Crystal record: Na2InAlSeS3 (P1)

This crystal was modelled from Li2InAlSe4 (I-4; itself a constructed crystal) by replacing 75% of the Se by S in an ordered pattern, then replacing Li by Na.

Method
r2SCAN: meta-GGA DFT (our DFT code), gave the structure
HSE06: hybrid DFT (our DFT code), at the r2SCAN geometry
PBEsol: plane-wave DFT (our DFT code), relaxed for itself

Computing times, on virtual CPUs of a shared AMD EPYC server
Method | k-points | One run
r2SCAN (our DFT code) | 5×5×6 | 2.5 min on 1 CPU
PBEsol (our DFT code) | 5×5×6 | 98 s on 1 CPU
TASK (GPAW) | 5×5×6 | not given
HSE06 (our DFT code) | 3×3×3 | 53 s on 1 CPU
DD-PBE0 (our DFT code) | 3×3×3 | 56 s on 1 CPU
One run is the wall time to compute the 8-atom cell from scratch, at fixed geometry with those k-points, plus any analysis of its bands, orbitals and charges, which differs between methods. One run of DD-PBE0 (our DFT code) leaves out the run for its permittivity.

The cell's proportions changed by 29% as it relaxed. The formation energy's elemental references include the S8 molecule.

Properties
Property | Method and value
Band gap (eV) | r2SCAN gives 3.05, HSE06 gives 3.53, PBEsol gives 2.41
Formation energy (eV/atom) | r2SCAN gives −1.226, PBEsol gives −1.008
Volume per atom (Å³) | r2SCAN gives 25.31, PBEsol gives 24.96
Mean static permittivity | r2SCAN gives 7.5, PBEsol gives 8.2
Bulk modulus (GPa) | PBEsol gives 30
Harmonic-mean electron mass (m_e) | r2SCAN gives 0.318, PBEsol gives 0.278

In r2SCAN the gap is direct; the valence edge is mainly S p and Se p. TASK in the program GPAW disagrees on the harmonic-mean electron mass, giving 0.607 m_e.

Stability
At 0 K, r2SCAN finds no imaginary vibration at the zone centre.

Structure
The crystal is triclinic, P1 (No. 1), with a = 6.420 Å, b = 6.494 Å, c = 6.605 Å, α = 118.0°, β = 118.9°, γ = 90.7°. Its sites are Na (0.002, 0.005, 0.027), (0.734, 0.253, 0.487); Al (0.254, 0.741, 0.493); S (0.901, 0.437, 0.262), (0.569, 0.632, 0.733), (0.372, 0.826, 0.262); Se (0.163, 0.099, 0.733); In (0.505, 0.506, 0.003).